Relaxed structures: R-3m Ba2NF(0001) on F-43m InP(111)A

4 cells of Ba2NF(0001) on 4 of InP(111)A, with [11-20] along [10-1]; the film is strained by +4.7% and +4.7% in the plane and −6.8% along its normal. The learned potential PET-MAD placed the film on the substrate, for up to three pairs of terminations. DFT then relaxed up to 6 Å on each side of the interface, with the rest of the substrate held and the rest of the film rigid, and the same atoms of each slab alone.

The interface (32 Ba, 16 F, 28 In, 16 N and 28 P atoms), relaxed in r2SCAN+rVV10:
120
Lattice="8.3241 0 0 4.162 7.2089 0 0 0 61.44" pbc="T T F"
In 2.091 1.187 6.694
P 10.403 6.005 7.772
P 4.055 2.339 7.989
P 8.444 2.329 7.98
P 6.247 6.134 7.993
In 6.249 3.601 8.505
In 10.407 3.769 8.915
In 8.472 7.127 8.92
In 12.339 7.119 8.916
P 6.243 3.603 11.2
P 2.084 3.61 11.445
P 4.159 7.205 11.444
P 8.328 7.207 11.446
In 2.081 1.202 12.213
In 6.243 1.202 12.213
In 4.162 4.806 12.213
In 8.324 4.806 12.213
P 2.081 1.202 14.762
P 6.243 1.202 14.762
P 4.162 4.806 14.762
P 8.324 4.806 14.762
In 4.162 2.403 15.611
In 8.324 2.403 15.611
In 6.243 6.007 15.611
In 10.405 6.007 15.611
P 4.162 2.403 18.16
P 8.324 2.403 18.16
P 6.243 6.007 18.16
P 10.405 6.007 18.16
In 0 0 19.01
In 4.162 0 19.01
In 2.081 3.604 19.01
In 6.243 3.604 19.01
P 0 0 21.558
P 4.162 0 21.558
P 2.081 3.604 21.558
P 6.243 3.604 21.558
In 2.081 1.202 22.408
In 6.243 1.202 22.408
In 4.162 4.806 22.408
In 8.324 4.806 22.408
P 2.073 1.199 24.943
P 6.251 1.202 24.943
P 4.169 4.811 24.972
P 8.334 4.815 25.005
In 4.16 2.388 25.748
In 8.323 2.374 25.838
In 6.224 6.032 25.857
In 10.44 6.037 25.859
P 4.156 2.367 28.341
P 8.318 2.077 28.39
P 6.004 6.127 28.467
P 10.685 6.152 28.47
In 8.338 7.013 28.505
In 6.392 3.646 28.578
In 10.247 3.663 28.575
F 2.066 3.577 30.762
F 6.263 3.574 30.767
Ba 2.067 1.175 31.804
Ba 6.269 1.17 31.806
Ba 4.162 4.771 31.761
Ba 8.325 4.749 31.865
N 4.16 2.335 33.23
N 8.332 2.327 33.215
N 6.251 5.963 33.397
N 10.434 5.971 33.389
Ba 2.112 3.582 34.695
Ba 6.221 3.583 34.694
Ba 4.169 7.147 34.746
Ba 8.329 7.169 34.74
F 2.095 1.151 36.41
F 6.257 1.151 36.41
F 4.176 4.755 36.41
F 8.338 4.755 36.41
Ba 4.172 2.353 38.037
Ba 8.334 2.353 38.037
Ba 6.253 5.957 38.037
Ba 10.415 5.957 38.037
N 2.097 3.553 39.474
N 6.259 3.553 39.474
N 4.178 7.158 39.474
N 8.34 7.158 39.474
Ba 2.092 1.152 40.919
Ba 6.254 1.152 40.919
Ba 4.173 4.757 40.919
Ba 8.335 4.757 40.919
F 4.176 2.352 42.536
F 8.338 2.352 42.536
F 6.257 5.956 42.536
F 10.419 5.956 42.536
Ba 2.091 3.554 44.163
Ba 6.253 3.554 44.163
Ba 4.172 7.159 44.163
Ba 8.334 7.159 44.163
N 2.097 1.15 45.6
N 6.259 1.15 45.6
N 4.178 4.755 45.6
N 8.34 4.755 45.6
Ba 4.173 2.354 47.045
Ba 8.335 2.354 47.045
Ba 6.254 5.958 47.045
Ba 10.416 5.958 47.045
F 2.095 3.554 48.661
F 6.257 3.554 48.661
F 4.176 7.158 48.661
F 8.338 7.158 48.661
Ba 2.087 1.207 50.47
Ba 6.249 1.207 50.47
Ba 4.168 4.694 50.494
Ba 8.33 4.694 50.494
N 4.179 2.355 51.777
N 8.341 2.355 51.777
N 6.256 5.962 52.001
N 10.418 5.962 52.001
Ba 4.17 7.079 53.34
Ba 8.332 7.079 53.34
Ba 6.252 3.708 53.483
Ba 10.414 3.708 53.483
F 4.175 4.791 54.613
F 8.337 4.791 54.613

The strained slab of R-3m Ba2NF(0001) alone (32 Ba, 16 F and 16 N atoms), relaxed in r2SCAN+rVV10:
64
Lattice="8.3241 0 0 4.162 7.2089 0 0 0 38.4" pbc="T T F"
F 2.088 3.523 7.242
F 6.25 3.523 7.242
Ba 4.166 4.623 8.386
Ba 8.328 4.622 8.386
Ba 2.088 1.261 8.538
Ba 6.25 1.262 8.538
N 4.171 2.365 9.847
N 8.333 2.363 9.845
N 6.267 5.94 10.059
N 10.43 5.941 10.059
Ba 6.252 3.639 11.394
Ba 10.416 3.639 11.394
Ba 4.171 7.117 11.379
Ba 8.333 7.116 11.379
F 2.101 1.151 13.069
F 6.263 1.151 13.069
F 4.182 4.756 13.069
F 8.344 4.756 13.069
Ba 4.178 2.354 14.697
Ba 8.341 2.354 14.697
Ba 6.259 5.958 14.697
Ba 10.421 5.958 14.697
N 2.103 3.554 16.134
N 6.266 3.554 16.134
N 4.184 7.159 16.134
N 8.347 7.159 16.134
Ba 2.098 1.153 17.578
Ba 6.26 1.153 17.578
Ba 4.179 4.757 17.578
Ba 8.341 4.757 17.578
F 4.182 2.353 19.195
F 8.344 2.353 19.195
F 6.263 5.957 19.195
F 10.425 5.957 19.195
Ba 2.097 3.555 20.822
Ba 6.259 3.555 20.822
Ba 4.178 7.16 20.822
Ba 8.341 7.16 20.822
N 2.103 1.151 22.259
N 6.265 1.151 22.259
N 4.184 4.755 22.259
N 8.347 4.755 22.259
Ba 4.179 2.354 23.704
Ba 8.341 2.354 23.704
Ba 6.26 5.959 23.704
Ba 10.422 5.959 23.704
F 2.101 3.554 25.321
F 6.263 3.554 25.321
F 4.182 7.159 25.321
F 8.344 7.159 25.321
Ba 2.094 1.208 27.129
Ba 6.256 1.208 27.129
Ba 4.175 4.695 27.154
Ba 8.336 4.695 27.154
N 4.185 2.356 28.436
N 8.347 2.356 28.436
N 6.263 5.963 28.66
N 10.425 5.963 28.66
Ba 4.176 7.08 29.999
Ba 8.338 7.08 29.999
Ba 6.258 3.709 30.142
Ba 10.421 3.709 30.142
F 4.181 4.792 31.272
F 8.343 4.792 31.272

The interface (32 Ba, 16 F, 28 In, 16 N and 28 P atoms), relaxed in r2SCAN+rVV10:
120
Lattice="8.3241 0 0 4.162 7.2089 0 0 0 61.44" pbc="T T F"
P 4.209 2.432 6.666
P 8.28 2.431 6.662
P 6.242 5.951 6.662
In 6.245 3.604 7.738
In 0.385 0.223 7.763
In 3.786 0.215 7.756
In 2.081 3.165 7.762
P 6.245 3.603 10.3
P 10.407 3.626 10.273
P 8.344 7.197 10.272
P 12.468 7.197 10.273
In 2.082 1.201 11.138
In 6.243 1.217 11.123
In 4.178 4.798 11.123
In 8.311 4.798 11.123
P 2.081 1.202 13.679
P 6.243 1.202 13.679
P 4.162 4.806 13.679
P 8.324 4.806 13.679
In 4.162 2.403 14.528
In 8.324 2.403 14.528
In 6.243 6.007 14.528
In 10.405 6.007 14.528
P 4.162 2.403 17.077
P 8.324 2.403 17.077
P 6.243 6.007 17.077
P 10.405 6.007 17.077
In 0 0 17.927
In 4.162 0 17.927
In 2.081 3.604 17.927
In 6.243 3.604 17.927
P 0 0 20.475
P 4.162 0 20.475
P 2.081 3.604 20.475
P 6.243 3.604 20.475
In 2.081 1.202 21.325
In 6.243 1.202 21.325
In 4.162 4.806 21.325
In 8.324 4.806 21.325
P 2.081 1.202 23.874
P 6.243 1.202 23.874
P 4.162 4.806 23.874
P 8.324 4.806 23.874
In 10.404 5.984 24.594
In 4.148 2.411 24.689
In 8.337 2.411 24.682
In 6.242 6.01 24.905
P 10.41 5.827 27.081
P 4.149 2.294 27.235
P 8.333 2.292 27.223
P 6.249 5.909 27.632
In 2.077 3.483 27.912
In 8.537 7.132 28.198
In 12.283 7.133 28.193
In 6.242 3.282 28.277
P 6.249 0.819 29.808
F 2.074 3.527 30.106
F 6.238 3.91 30.369
Ba 4.215 2.397 31.823
Ba 8.27 2.405 31.818
Ba 10.398 5.711 31.916
Ba 6.234 5.951 31.931
N 2.065 1.312 33.317
N 4.202 4.746 33.266
N 8.263 4.751 33.264
N 6.226 1.186 33.627
Ba 2.076 3.462 34.789
Ba 6.235 3.539 34.828
Ba 8.356 7.187 34.781
Ba 12.434 7.193 34.777
F 4.149 2.373 36.482
F 8.311 2.373 36.482
F 6.23 5.978 36.482
F 10.392 5.978 36.482
Ba 2.064 1.171 38.109
Ba 6.226 1.171 38.109
Ba 4.145 4.775 38.109
Ba 8.307 4.775 38.109
N 2.07 3.575 39.547
N 6.232 3.575 39.547
N 4.151 7.179 39.547
N 8.313 7.179 39.547
Ba 4.146 2.372 40.991
Ba 8.308 2.372 40.991
Ba 6.227 5.976 40.991
Ba 10.389 5.976 40.991
F 2.068 1.172 42.608
F 6.23 1.172 42.608
F 4.149 4.776 42.608
F 8.311 4.776 42.608
Ba 2.064 3.574 44.235
Ba 6.226 3.574 44.235
Ba 4.145 7.178 44.235
Ba 8.307 7.178 44.235
N 4.151 2.373 45.672
N 8.313 2.373 45.672
N 6.232 5.978 45.672
N 10.394 5.978 45.672
Ba 2.065 1.17 47.117
Ba 6.227 1.17 47.117
Ba 4.146 4.775 47.117
Ba 8.308 4.775 47.117
F 2.068 3.575 48.734
F 6.23 3.575 48.734
F 4.149 7.179 48.734
F 8.311 7.179 48.734
Ba 6.223 5.921 50.542
Ba 10.385 5.921 50.542
Ba 4.141 2.434 50.567
Ba 8.303 2.434 50.567
N 4.152 4.774 51.849
N 8.314 4.774 51.849
N 2.067 1.166 52.073
N 6.23 1.166 52.073
Ba 4.143 0.05 53.412
Ba 8.305 0.05 53.412
Ba 2.063 3.42 53.555
Ba 6.225 3.42 53.555
F 4.148 2.337 54.685
F 8.31 2.337 54.685
